Relaxed structures from a DFT study of these cases:
- MoCl5 adsorbed on a full inhibitor layer of HCOOH (bound by HCOOH + OH* → CHO2* + H2O; 4.5 per nm²) on amorphous Al2O3 with 7.2 OH per nm²
- the reaction [CHO2]* + MoCl5 → Cl* + [CHO2]MoCl4* at a full inhibitor layer of HCOOH (bound by HCOOH + OH* → CHO2* + H2O; 4.5 per nm²) on amorphous Al2O3 with 7.2 OH per nm²
- the reaction O-H* + MoCl5 → O-MoCl4* + HCl at a full inhibitor layer of HCOOH (bound by HCOOH + OH* → CHO2* + H2O; 4.5 per nm²) on amorphous Al2O3 with 7.2 OH per nm²
- MoCl5 adsorbed on a full inhibitor layer of HCOOH (bound by HCOOH + OH* → CHO2* + H2O; 4.5 per nm²), less one molecule per cell, on amorphous Al2O3 with 7.2 OH per nm²
- the reaction [CHO2]* + MoCl5 → Cl* + [CHO2]MoCl4* at a full inhibitor layer of HCOOH (bound by HCOOH + OH* → CHO2* + H2O; 4.5 per nm²), less one molecule per cell, on amorphous Al2O3 with 7.2 OH per nm²
- the reaction MoCl5 → MoCl4* + Cl* at a full inhibitor layer of HCOOH (bound by HCOOH + OH* → CHO2* + H2O; 4.5 per nm²), less one molecule per cell, on amorphous Al2O3 with 7.2 OH per nm²
- the reaction O-H* + MoCl5 → O-MoCl4* + HCl at a full inhibitor layer of HCOOH (bound by HCOOH + OH* → CHO2* + H2O; 4.5 per nm²), less one molecule per cell, on amorphous Al2O3 with 7.2 OH per nm²

They can include metastable forms and reference structures, such as a clean host or a free molecule. Learned potentials proposed many of the starting structures, and made any amorphous part.

A slab (Al36C5Cl4H13MoO66, net moment 1 μB), relaxed in r2SCAN+rVV10 with the first 52 atoms held:
125
Lattice="10.3634 0 0 -0.0736 10.699 0 0 0 30" pbc="T T F"
H 0.559 4.656 6
H 9.607 0.713 6.199
H 5.632 10.403 6.731
O 0.467 5.129 6.829
O 9.748 10.666 6.761
H 9.216 6.821 7.071
O 5.081 10.394 7.52
H 5.85 3.325 7.611
H 1.074 0.032 7.696
O 8.667 6.339 7.703
O 9.895 2.857 7.856
O 7.309 9.059 7.923
O 7.394 1.112 8.008
O 5.21 2.731 8.013
O 2.407 3.369 8.13
Al 9.449 4.684 8.081
Al 1.776 5.05 8.104
O 2.843 6.349 8.106
Al 8.641 10.293 8.097
O 1.708 0.529 8.281
Al 1.059 2.227 8.485
Al 5.694 1.061 8.626
O 7.882 4.029 8.639
O 9.609 8.793 8.656
Al 8.473 2.212 8.85
Al 5.698 9.097 8.78
Al 8.071 7.672 8.858
O 3.776 9.044 9.201
Al 3.864 3.176 9.336
O 0.419 4.942 9.326
O 9.387 0.712 9.424
Al 3.141 7.388 9.432
O 4.031 1.361 9.509
O 6.329 7.542 9.528
Al 2.936 10.63 9.5
O 5.972 10.427 9.972
Al 6.879 4.149 10.114
O 0.801 2.328 10.245
O 5.134 4.168 10.174
Al 10.305 8.272 10.16
O 1.593 7.613 10.329
O 9.011 7.104 10.36
O 7.605 2.534 10.503
O 2.728 4.054 10.619
Al 0.226 0.58 10.739
O 4.096 6.629 10.674
Al 0.954 4.024 10.781
O 1.936 10.629 10.955
O 7.274 5.504 11.122
Al 5.875 6.843 11.183
O 9.971 9.604 11.252
Al 4.009 4.947 11.604
Al 5.887 10.066 11.632
Al 8.873 5.946 11.701
O 10.035 4.57 11.913
Al 8.101 1.85 12.082
Al 2.012 7.238 12.103
O 6.411 8.43 12.184
O 9.772 1.268 12.273
O 6.924 0.564 12.506
O 2.51 5.641 12.649
O 5.274 5.946 12.593
O 4.529 3.559 12.707
O 0.299 7.48 12.653
Al 2.54 10.399 12.68
O 4.461 10.475 12.684
Al 10.104 9.179 12.901
O 7.615 3.138 13.143
O 2.75 8.555 13.099
O 2.365 1.418 13.158
O 8.61 5.994 13.508
O 0.894 10.235 13.575
Al 3.547 2.51 13.704
Al 6.015 3.419 13.709
Al 9.695 4.395 13.761
Al 5.722 0.443 13.867
Al 0.463 1.213 13.92
Al 7.115 8.479 13.869
O 8.854 8.634 13.991
O 0.193 2.934 14.279
Al 5.189 6.177 14.28
O 5.133 1.955 14.44
O 0.547 5.554 14.449
Al 9.976 7.062 14.374
Al 2.271 5.366 14.527
H 1.619 3.295 14.637
O 2.595 3.632 14.662
O 6.619 9.963 14.748
O 3.582 6.613 14.766
O 6.554 7.135 14.801
O 5.996 4.713 14.893
Al 2.74 8.189 14.915
O 9.153 1.015 15.089
Al 7.573 5.58 15.22
O 0.956 8.067 15.201
O 8.701 4.217 15.29
O 1.526 1.156 15.619
Al 9.369 2.675 15.815
Al 7.907 10.65 15.822
O 3.476 9.482 15.899
O 9.036 6.812 15.974
H 0.709 8.533 16.023
O 2.174 5.348 16.531
O 6.812 1.005 16.701
C 1.398 1.822 16.671
O 0.407 2.564 16.956
O 2.767 7.427 16.974
O 8.515 9.473 16.977
C 8.53 6.563 17.126
O 7.508 5.86 17.154
O 8.172 2.674 17.257
C 2.501 6.235 17.335
H 2.201 1.79 17.41
C 7.159 1.979 17.444
Mo 3.51 9.302 17.726
Cl 5.682 8.498 17.764
Cl 1.189 9.797 17.939
H 9.012 6.95 18.023
H 6.497 2.226 18.276
C 8.578 9.771 18.269
H 2.565 6.007 18.404
Cl 4.19 0.646 18.509
O 8.572 0.179 18.737
H 8.719 8.882 18.903
Cl 3.237 8.229 19.767

A slab (Al36C5H14O66), relaxed in r2SCAN+rVV10 with the first 52 atoms held:
121
Lattice="10.3634 0 0 -0.0736 10.699 0 0 0 27.5" pbc="T T F"
H 0.559 4.656 6
H 9.607 0.713 6.199
H 5.632 10.403 6.731
O 0.467 5.129 6.829
O 9.748 10.666 6.761
H 9.216 6.821 7.071
O 5.081 10.394 7.52
H 5.85 3.325 7.611
H 1.074 0.032 7.696
O 8.667 6.339 7.703
O 9.895 2.857 7.856
O 7.309 9.059 7.923
O 7.394 1.112 8.008
O 5.21 2.731 8.013
O 2.407 3.369 8.13
Al 9.449 4.684 8.081
Al 1.776 5.05 8.104
O 2.843 6.349 8.106
Al 8.641 10.293 8.097
O 1.708 0.529 8.281
Al 1.059 2.227 8.485
Al 5.694 1.061 8.626
O 7.882 4.029 8.639
O 9.609 8.793 8.656
Al 8.473 2.212 8.85
Al 5.698 9.097 8.78
Al 8.071 7.672 8.858
O 3.776 9.044 9.201
Al 3.864 3.176 9.336
O 0.419 4.942 9.326
O 9.387 0.712 9.424
Al 3.141 7.388 9.432
O 4.031 1.361 9.509
O 6.329 7.542 9.528
Al 2.936 10.63 9.5
O 5.972 10.427 9.972
Al 6.879 4.149 10.114
O 0.801 2.328 10.245
O 5.134 4.168 10.174
Al 10.305 8.272 10.16
O 1.593 7.613 10.329
O 9.011 7.104 10.36
O 7.605 2.534 10.503
O 2.728 4.054 10.619
Al 0.226 0.58 10.739
O 4.096 6.629 10.674
Al 0.954 4.024 10.781
O 1.936 10.629 10.955
O 7.274 5.504 11.122
Al 5.875 6.843 11.183
O 9.971 9.604 11.252
Al 4.009 4.947 11.604
Al 5.923 10.114 11.64
Al 8.878 5.942 11.711
O 10.059 4.572 11.942
Al 8.043 1.811 12.106
Al 1.997 7.278 12.062
O 6.403 8.429 12.182
O 9.757 1.278 12.273
O 4.409 10.505 12.477
O 6.909 0.543 12.59
O 2.483 5.659 12.561
O 5.233 5.972 12.62
O 0.288 7.466 12.658
Al 2.558 10.401 12.698
O 4.488 3.583 12.763
Al 10.086 9.175 12.901
O 2.757 8.525 13.039
O 2.304 1.453 13.21
O 7.606 3.14 13.155
O 8.634 5.971 13.531
O 0.885 10.225 13.579
Al 5.996 3.326 13.742
Al 3.492 2.547 13.753
Al 9.692 4.369 13.787
Al 0.439 1.212 13.859
Al 7.096 8.457 13.856
Al 5.309 0.204 14.033
O 8.841 8.628 13.999
O 0.218 2.913 14.336
Al 2.276 5.418 14.292
Al 5.15 6.141 14.322
Al 10.02 7.063 14.394
O 5.047 1.894 14.46
O 0.574 5.521 14.522
H 1.611 3.364 14.757
O 2.584 3.724 14.76
O 6.536 7.105 14.806
O 6.538 9.903 14.767
O 3.659 10.098 14.827
O 5.989 4.67 14.898
O 3.515 6.586 14.874
Al 2.816 8.363 14.891
O 9.142 1.003 15.081
Al 7.57 5.555 15.202
O 1.045 8.016 15.187
O 8.703 4.188 15.32
H 3.262 10.603 15.557
Al 7.88 10.607 15.74
O 1.541 1.03 15.812
Al 9.378 2.64 15.832
O 9.062 6.774 15.97
H 0.944 7.971 16.188
O 3.171 8.501 16.722
O 6.847 0.867 16.832
C 1.344 1.717 16.837
O 8.465 9.361 16.872
O 0.413 2.565 17.001
O 7.5 5.881 17.149
C 8.544 6.554 17.117
O 8.144 2.631 17.262
C 7.161 1.909 17.486
H 2.033 1.608 17.685
O 1.266 7.885 17.741
C 2.461 8.201 17.747
C 9.153 9.757 17.916
H 9.042 6.927 18.012
O 9.534 0.209 18.15
H 6.495 2.188 18.309
H 9.439 8.938 18.592
H 3.002 8.252 18.705

A slab (Al36C5H14O66), relaxed in r2SCAN+rVV10 with the first 52 atoms held:
121
Lattice="10.3634 0 0 -0.0736 10.699 0 0 0 27.5" pbc="T T F"
H 0.559 4.656 6
H 9.607 0.713 6.199
H 5.632 10.403 6.731
O 0.467 5.129 6.829
O 9.748 10.666 6.761
H 9.216 6.821 7.071
O 5.081 10.394 7.52
H 5.85 3.325 7.611
H 1.074 0.032 7.696
O 8.667 6.339 7.703
O 9.895 2.857 7.856
O 7.309 9.059 7.923
O 7.394 1.112 8.008
O 5.21 2.731 8.013
O 2.407 3.369 8.13
Al 9.449 4.684 8.081
Al 1.776 5.05 8.104
O 2.843 6.349 8.106
Al 8.641 10.293 8.097
O 1.708 0.529 8.281
Al 1.059 2.227 8.485
Al 5.694 1.061 8.626
O 7.882 4.029 8.639
O 9.609 8.793 8.656
Al 8.473 2.212 8.85
Al 5.698 9.097 8.78
Al 8.071 7.672 8.858
O 3.776 9.044 9.201
Al 3.864 3.176 9.336
O 0.419 4.942 9.326
O 9.387 0.712 9.424
Al 3.141 7.388 9.432
O 4.031 1.361 9.509
O 6.329 7.542 9.528
Al 2.936 10.63 9.5
O 5.972 10.427 9.972
Al 6.879 4.149 10.114
O 0.801 2.328 10.245
O 5.134 4.168 10.174
Al 10.305 8.272 10.16
O 1.593 7.613 10.329
O 9.011 7.104 10.36
O 7.605 2.534 10.503
O 2.728 4.054 10.619
Al 0.226 0.58 10.739
O 4.096 6.629 10.674
Al 0.954 4.024 10.781
O 1.936 10.629 10.955
O 7.274 5.504 11.122
Al 5.875 6.843 11.183
O 9.971 9.604 11.252
Al 4.009 4.947 11.604
Al 5.904 10.119 11.642
Al 8.881 5.939 11.71
O 10.063 4.57 11.946
Al 8.045 1.813 12.108
Al 2.01 7.271 12.073
O 6.392 8.433 12.179
O 9.762 1.293 12.273
O 4.392 10.508 12.502
O 6.894 0.547 12.59
O 2.493 5.653 12.591
O 5.254 5.956 12.604
O 0.295 7.458 12.651
Al 2.538 10.406 12.67
O 4.494 3.577 12.769
Al 10.103 9.165 12.897
O 2.745 8.547 13.048
O 2.321 1.457 13.212
O 7.616 3.135 13.166
O 8.641 5.967 13.534
O 0.883 10.245 13.548
Al 6.004 3.326 13.742
Al 3.509 2.543 13.772
Al 9.714 4.386 13.795
Al 7.11 8.45 13.839
Al 0.464 1.228 13.858
Al 5.33 0.194 14.036
O 8.849 8.621 13.979
Al 5.177 6.138 14.301
O 0.223 2.925 14.36
Al 2.295 5.431 14.354
Al 10.028 7.069 14.393
O 5.066 1.887 14.469
O 0.585 5.536 14.523
H 1.646 3.372 14.8
O 2.611 3.723 14.79
O 3.563 6.605 14.816
O 6.553 7.106 14.8
O 6.576 9.894 14.757
O 6.009 4.671 14.898
Al 2.851 8.339 14.907
O 3.848 9.969 14.939
O 9.115 1.032 15.073
Al 7.582 5.565 15.207
O 1.027 8.084 15.157
O 8.719 4.205 15.34
O 1.476 0.986 15.71
Al 7.867 10.632 15.706
Al 9.379 2.652 15.817
H 3.798 10.202 15.877
O 9.058 6.812 15.967
H 0.799 8.272 16.091
O 3.107 8.404 16.739
O 6.8 0.866 16.799
C 1.286 1.559 16.795
O 8.639 9.522 16.832
O 0.345 2.379 17.054
C 8.548 6.594 17.118
O 7.513 5.904 17.157
O 2.196 6.399 17.224
O 8.127 2.596 17.265
C 7.089 1.931 17.425
C 2.745 7.441 17.542
H 1.97 1.345 17.628
C 9.662 9.732 17.611
O 0.239 8.97 17.725
H 9.036 7.003 18.004
H 6.361 2.278 18.166
H 9.621 10.664 18.205
H 2.983 7.656 18.597

A slab (Al36C5Cl5H14MoO66, net moment 1 μB), relaxed in r2SCAN+rVV10 with the first 52 atoms held:
127
Lattice="10.3634 0 0 -0.0736 10.699 0 0 0 30" pbc="T T F"
H 0.559 4.656 6
H 9.607 0.713 6.199
H 5.632 10.403 6.731
O 0.467 5.129 6.829
O 9.748 10.666 6.761
H 9.216 6.821 7.071
O 5.081 10.394 7.52
H 5.85 3.325 7.611
H 1.074 0.032 7.696
O 8.667 6.339 7.703
O 9.895 2.857 7.856
O 7.309 9.059 7.923
O 7.394 1.112 8.008
O 5.21 2.731 8.013
O 2.407 3.369 8.13
Al 9.449 4.684 8.081
Al 1.776 5.05 8.104
O 2.843 6.349 8.106
Al 8.641 10.293 8.097
O 1.708 0.529 8.281
Al 1.059 2.227 8.485
Al 5.694 1.061 8.626
O 7.882 4.029 8.639
O 9.609 8.793 8.656
Al 8.473 2.212 8.85
Al 5.698 9.097 8.78
Al 8.071 7.672 8.858
O 3.776 9.044 9.201
Al 3.864 3.176 9.336
O 0.419 4.942 9.326
O 9.387 0.712 9.424
Al 3.141 7.388 9.432
O 4.031 1.361 9.509
O 6.329 7.542 9.528
Al 2.936 10.63 9.5
O 5.972 10.427 9.972
Al 6.879 4.149 10.114
O 0.801 2.328 10.245
O 5.134 4.168 10.174
Al 10.305 8.272 10.16
O 1.593 7.613 10.329
O 9.011 7.104 10.36
O 7.605 2.534 10.503
O 2.728 4.054 10.619
Al 0.226 0.58 10.739
O 4.096 6.629 10.674
Al 0.954 4.024 10.781
O 1.936 10.629 10.955
O 7.274 5.504 11.122
Al 5.875 6.843 11.183
O 9.971 9.604 11.252
Al 4.009 4.947 11.604
Al 5.91 10.105 11.637
Al 8.879 5.939 11.708
O 10.064 4.574 11.939
Al 8.041 1.811 12.107
Al 2.019 7.289 12.071
O 6.41 8.436 12.19
O 9.755 1.268 12.275
O 4.404 10.519 12.493
O 6.898 0.537 12.586
O 2.497 5.662 12.577
O 5.235 5.979 12.618
O 0.315 7.475 12.656
Al 2.559 10.419 12.667
O 4.469 3.595 12.782
Al 10.108 9.18 12.903
O 2.766 8.558 13.047
O 7.598 3.139 13.143
O 2.329 1.469 13.225
O 8.648 5.986 13.521
O 0.903 10.244 13.572
Al 6 3.352 13.745
Al 0.482 1.248 13.841
Al 3.526 2.537 13.806
Al 9.698 4.374 13.79
Al 7.129 8.472 13.864
Al 5.401 0.214 14.007
O 8.876 8.622 14.004
O 0.135 2.896 14.335
Al 2.287 5.417 14.308
Al 5.156 6.159 14.322
O 5.102 1.89 14.436
Al 10.037 7.06 14.382
O 0.588 5.513 14.523
O 6.54 7.128 14.807
O 6.626 9.93 14.773
O 2.797 3.796 14.875
O 5.995 4.696 14.897
O 3.524 6.612 14.878
Al 2.862 8.363 14.9
O 3.912 9.958 14.932
O 9.193 0.981 15.217
Al 7.564 5.587 15.214
O 1.074 8.011 15.178
O 8.666 4.211 15.304
H 2.201 3.461 15.577
O 1.478 1.126 15.726
Al 9.374 2.687 15.809
Al 7.894 10.607 15.823
H 3.962 10.177 15.875
O 9.085 6.78 15.961
H 0.964 7.912 16.176
H 0.684 10.1 16.525
C 1.232 0.378 16.667
O 3.107 8.535 16.778
O 6.877 0.903 16.874
O 8.384 9.314 16.952
C 8.602 6.533 17.119
O 7.535 5.897 17.161
O 8.238 2.621 17.305
Cl 0.682 3.503 17.309
Cl 3.94 2.102 17.37
C 7.245 1.912 17.552
O 1.19 7.873 17.735
C 2.376 8.221 17.787
O 1.496 0.659 17.899
H 9.15 6.85 18.006
C 8.795 9.664 18.149
H 6.621 2.181 18.409
O 9.142 0.099 18.479
H 2.88 8.298 18.762
H 8.872 8.821 18.853
Mo 2.196 2.16 18.959
Cl 2.827 4.237 19.541
Cl 0.381 2.017 20.322
Cl 3.459 0.958 20.393

A slab (Al36C4Cl5H14MoO65, net moment 1 μB), relaxed in r2SCAN+rVV10 with the first 52 atoms held:
125
Lattice="10.3634 0 0 -0.0736 10.699 0 0 0 30" pbc="T T F"
H 0.559 4.656 6
H 9.607 0.713 6.199
H 5.632 10.403 6.731
O 0.467 5.129 6.829
O 9.748 10.666 6.761
H 9.216 6.821 7.071
O 5.081 10.394 7.52
H 5.85 3.325 7.611
H 1.074 0.032 7.696
O 8.667 6.339 7.703
O 9.895 2.857 7.856
O 7.309 9.059 7.923
O 7.394 1.112 8.008
O 5.21 2.731 8.013
O 2.407 3.369 8.13
Al 9.449 4.684 8.081
Al 1.776 5.05 8.104
O 2.843 6.349 8.106
Al 8.641 10.293 8.097
O 1.708 0.529 8.281
Al 1.059 2.227 8.485
Al 5.694 1.061 8.626
O 7.882 4.029 8.639
O 9.609 8.793 8.656
Al 8.473 2.212 8.85
Al 5.698 9.097 8.78
Al 8.071 7.672 8.858
O 3.776 9.044 9.201
Al 3.864 3.176 9.336
O 0.419 4.942 9.326
O 9.387 0.712 9.424
Al 3.141 7.388 9.432
O 4.031 1.361 9.509
O 6.329 7.542 9.528
Al 2.936 10.63 9.5
O 5.972 10.427 9.972
Al 6.879 4.149 10.114
O 0.801 2.328 10.245
O 5.134 4.168 10.174
Al 10.305 8.272 10.16
O 1.593 7.613 10.329
O 9.011 7.104 10.36
O 7.605 2.534 10.503
O 2.728 4.054 10.619
Al 0.226 0.58 10.739
O 4.096 6.629 10.674
Al 0.954 4.024 10.781
O 1.936 10.629 10.955
O 7.274 5.504 11.122
Al 5.875 6.843 11.183
O 9.971 9.604 11.252
Al 4.009 4.947 11.604
Al 5.922 10.126 11.644
Al 8.878 5.932 11.707
O 10.056 4.561 11.939
Al 8.056 1.815 12.106
Al 1.986 7.274 12.061
O 6.392 8.438 12.175
O 9.767 1.276 12.277
O 2.474 5.654 12.546
O 4.408 10.511 12.492
O 6.912 0.558 12.584
O 5.23 5.986 12.625
O 0.29 7.475 12.685
Al 2.556 10.407 12.689
O 4.52 3.595 12.775
Al 10.083 9.179 12.903
O 2.755 8.527 13.029
O 2.322 1.454 13.214
O 7.655 3.145 13.171
O 8.617 5.956 13.511
O 0.892 10.225 13.58
Al 3.514 2.554 13.751
Al 6.039 3.35 13.766
Al 9.65 4.351 13.792
Al 7.077 8.466 13.846
Al 0.445 1.211 13.869
Al 5.3 0.217 14.048
O 8.816 8.672 13.978
O 0.211 2.911 14.349
Al 2.261 5.406 14.274
Al 5.169 6.139 14.334
Al 9.971 7.036 14.41
O 5.067 1.907 14.471
O 0.564 5.517 14.508
H 1.599 3.357 14.733
O 2.575 3.719 14.733
O 3.501 6.589 14.84
O 6.511 7.147 14.838
O 6.526 9.917 14.762
O 6.059 4.706 14.899
Al 2.841 8.346 14.856
O 3.655 10.079 14.86
O 9.166 0.992 15.102
O 1.047 8.035 15.21
Al 7.646 5.637 15.273
O 8.704 4.192 15.367
H 3.187 10.619 15.526
Al 7.894 10.588 15.716
O 1.581 1.012 15.796
Al 9.394 2.643 15.86
O 8.964 6.783 15.909
H 0.878 8.152 16.151
H 8.641 7.605 16.324
O 3.044 8.505 16.75
C 1.383 1.681 16.836
O 8.468 9.261 16.781
O 6.904 0.793 16.886
O 0.44 2.506 17.017
O 8.205 2.552 17.312
Cl 4.316 3.918 17.509
O 4.344 6.879 17.53
C 7.24 1.816 17.564
H 2.081 1.568 17.676
C 3.589 7.873 17.686
Cl 7.123 5.59 17.796
C 9.122 9.538 17.896
O 9.471 10.646 18.227
H 6.615 2.06 18.429
H 9.318 8.638 18.503
H 3.394 8.227 18.706
Mo 5.048 5.52 18.975
Cl 2.998 5.709 20
Cl 5.771 7.418 20.059
Cl 5.839 4.035 20.485

A slab (Al36C4Cl5H14MoO65, net moment 1 μB), relaxed in r2SCAN+rVV10 with the first 52 atoms held:
125
Lattice="10.3634 0 0 -0.0736 10.699 0 0 0 30" pbc="T T F"
H 0.559 4.656 6
H 9.607 0.713 6.199
H 5.632 10.403 6.731
O 0.467 5.129 6.829
O 9.748 10.666 6.761
H 9.216 6.821 7.071
O 5.081 10.394 7.52
H 5.85 3.325 7.611
H 1.074 0.032 7.696
O 8.667 6.339 7.703
O 9.895 2.857 7.856
O 7.309 9.059 7.923
O 7.394 1.112 8.008
O 5.21 2.731 8.013
O 2.407 3.369 8.13
Al 9.449 4.684 8.081
Al 1.776 5.05 8.104
O 2.843 6.349 8.106
Al 8.641 10.293 8.097
O 1.708 0.529 8.281
Al 1.059 2.227 8.485
Al 5.694 1.061 8.626
O 7.882 4.029 8.639
O 9.609 8.793 8.656
Al 8.473 2.212 8.85
Al 5.698 9.097 8.78
Al 8.071 7.672 8.858
O 3.776 9.044 9.201
Al 3.864 3.176 9.336
O 0.419 4.942 9.326
O 9.387 0.712 9.424
Al 3.141 7.388 9.432
O 4.031 1.361 9.509
O 6.329 7.542 9.528
Al 2.936 10.63 9.5
O 5.972 10.427 9.972
Al 6.879 4.149 10.114
O 0.801 2.328 10.245
O 5.134 4.168 10.174
Al 10.305 8.272 10.16
O 1.593 7.613 10.329
O 9.011 7.104 10.36
O 7.605 2.534 10.503
O 2.728 4.054 10.619
Al 0.226 0.58 10.739
O 4.096 6.629 10.674
Al 0.954 4.024 10.781
O 1.936 10.629 10.955
O 7.274 5.504 11.122
Al 5.875 6.843 11.183
O 9.971 9.604 11.252
Al 4.009 4.947 11.604
Al 5.928 10.123 11.642
Al 8.878 5.938 11.715
O 10.055 4.562 11.943
Al 8.052 1.816 12.104
Al 1.978 7.269 12.061
O 6.394 8.432 12.171
O 9.765 1.287 12.27
O 2.469 5.65 12.544
O 4.409 10.508 12.479
O 6.918 0.55 12.59
O 5.23 5.985 12.626
O 0.28 7.467 12.685
Al 2.558 10.4 12.694
O 4.52 3.594 12.77
Al 10.084 9.173 12.904
O 2.747 8.522 13.025
O 2.314 1.462 13.196
O 7.652 3.141 13.175
O 8.616 5.96 13.524
O 0.885 10.233 13.577
Al 3.511 2.554 13.741
Al 0.45 1.224 13.838
Al 6.034 3.349 13.763
Al 9.649 4.362 13.798
Al 7.074 8.448 13.84
Al 5.282 0.209 14.042
O 8.807 8.686 13.981
Al 2.26 5.405 14.275
Al 5.161 6.136 14.336
O 0.213 2.915 14.358
Al 9.99 7.045 14.44
O 5.061 1.903 14.463
O 0.564 5.514 14.515
H 1.604 3.358 14.731
O 2.578 3.718 14.73
O 3.495 6.584 14.836
O 6.503 7.142 14.844
O 6.506 9.896 14.759
O 3.618 10.1 14.822
O 6.053 4.701 14.899
Al 2.818 8.342 14.86
O 9.162 1.002 15.093
O 1.043 8.038 15.227
Al 7.636 5.636 15.285
O 8.699 4.187 15.377
H 3.149 10.643 15.486
Al 7.878 10.592 15.663
O 1.619 1.028 15.776
Al 9.401 2.642 15.851
O 8.954 6.777 15.917
H 0.799 8.314 16.143
H 8.699 7.578 16.397
O 3.125 8.518 16.715
O 6.87 0.811 16.824
C 1.415 1.675 16.825
O 8.641 9.423 16.771
O 0.425 2.44 17.041
O 8.225 2.506 17.327
C 7.199 1.827 17.51
Cl 4.298 3.853 17.486
O 4.285 6.818 17.545
H 2.137 1.592 17.649
C 9.62 9.673 17.606
C 3.562 7.845 17.672
O 0.288 9.036 17.656
Cl 7.085 5.557 17.79
H 6.527 2.114 18.326
H 9.443 10.516 18.298
H 3.312 8.187 18.685
Mo 4.994 5.468 18.967
Cl 2.95 5.59 19.999
Cl 5.699 7.355 20.078
Cl 5.823 3.974 20.463

A slab (Al36C4H14O65), relaxed in r2SCAN+rVV10 with the first 52 atoms held:
119
Lattice="10.3634 0 0 -0.0736 10.699 0 0 0 27.5" pbc="T T F"
H 0.559 4.656 6
H 9.607 0.713 6.199
H 5.632 10.403 6.731
O 0.467 5.129 6.829
O 9.748 10.666 6.761
H 9.216 6.821 7.071
O 5.081 10.394 7.52
H 5.85 3.325 7.611
H 1.074 0.032 7.696
O 8.667 6.339 7.703
O 9.895 2.857 7.856
O 7.309 9.059 7.923
O 7.394 1.112 8.008
O 5.21 2.731 8.013
O 2.407 3.369 8.13
Al 9.449 4.684 8.081
Al 1.776 5.05 8.104
O 2.843 6.349 8.106
Al 8.641 10.293 8.097
O 1.708 0.529 8.281
Al 1.059 2.227 8.485
Al 5.694 1.061 8.626
O 7.882 4.029 8.639
O 9.609 8.793 8.656
Al 8.473 2.212 8.85
Al 5.698 9.097 8.78
Al 8.071 7.672 8.858
O 3.776 9.044 9.201
Al 3.864 3.176 9.336
O 0.419 4.942 9.326
O 9.387 0.712 9.424
Al 3.141 7.388 9.432
O 4.031 1.361 9.509
O 6.329 7.542 9.528
Al 2.936 10.63 9.5
O 5.972 10.427 9.972
Al 6.879 4.149 10.114
O 0.801 2.328 10.245
O 5.134 4.168 10.174
Al 10.305 8.272 10.16
O 1.593 7.613 10.329
O 9.011 7.104 10.36
O 7.605 2.534 10.503
O 2.728 4.054 10.619
Al 0.226 0.58 10.739
O 4.096 6.629 10.674
Al 0.954 4.024 10.781
O 1.936 10.629 10.955
O 7.274 5.504 11.122
Al 5.875 6.843 11.183
O 9.971 9.604 11.252
Al 4.009 4.947 11.604
Al 8.878 5.916 11.68
Al 5.929 10.176 11.657
O 10.055 4.554 11.932
Al 8.086 1.813 12.082
Al 1.976 7.299 12.076
O 6.361 8.445 12.088
O 9.808 1.314 12.251
O 7.09 0.47 12.527
O 2.391 5.631 12.467
O 4.421 10.552 12.541
O 5.201 5.995 12.678
Al 2.546 10.4 12.697
O 4.525 3.58 12.76
O 0.279 7.546 12.795
Al 10.034 9.238 12.924
O 2.767 8.54 13.032
O 2.308 1.462 13.191
O 7.645 3.121 13.162
O 8.7 5.989 13.481
O 0.884 10.24 13.586
Al 3.523 2.536 13.717
Al 7.009 8.501 13.725
Al 0.448 1.233 13.814
Al 6.036 3.342 13.76
Al 9.718 4.361 13.77
O 8.684 9.012 14.018
Al 5.105 0.158 14.199
Al 2.284 5.342 14.188
O 0.251 2.922 14.346
O 5.048 1.895 14.483
O 0.615 5.481 14.531
Al 5.154 6.158 14.471
Al 10.126 7.012 14.517
O 2.615 3.691 14.737
O 3.416 6.552 14.702
O 6.621 7.125 14.669
O 6.374 9.848 14.712
H 1.643 3.333 14.755
O 6.111 4.692 14.898
Al 2.849 8.305 14.878
O 3.457 10.145 14.878
O 9.219 0.998 15.003
Al 7.697 5.658 15.038
O 8.734 4.216 15.317
O 1.085 8.05 15.337
Al 7.991 10.426 15.361
H 2.955 0.008 15.453
O 1.613 1.045 15.812
Al 9.372 2.633 15.784
O 8.942 6.777 15.885
H 0.845 8.359 16.248
H 8.681 7.61 16.314
O 6.974 0.669 16.616
O 5.06 6.553 16.616
O 3.582 8.262 16.586
O 8.709 9.377 16.661
C 1.363 1.681 16.856
O 0.358 2.435 17.035
O 8.124 2.5 17.177
C 4.371 7.43 17.153
C 7.166 1.705 17.301
C 9.631 9.755 17.502
H 2.054 1.597 17.706
O 0.325 9.174 17.668
H 6.428 1.93 18.08
H 9.392 10.659 18.091
H 4.43 7.54 18.247
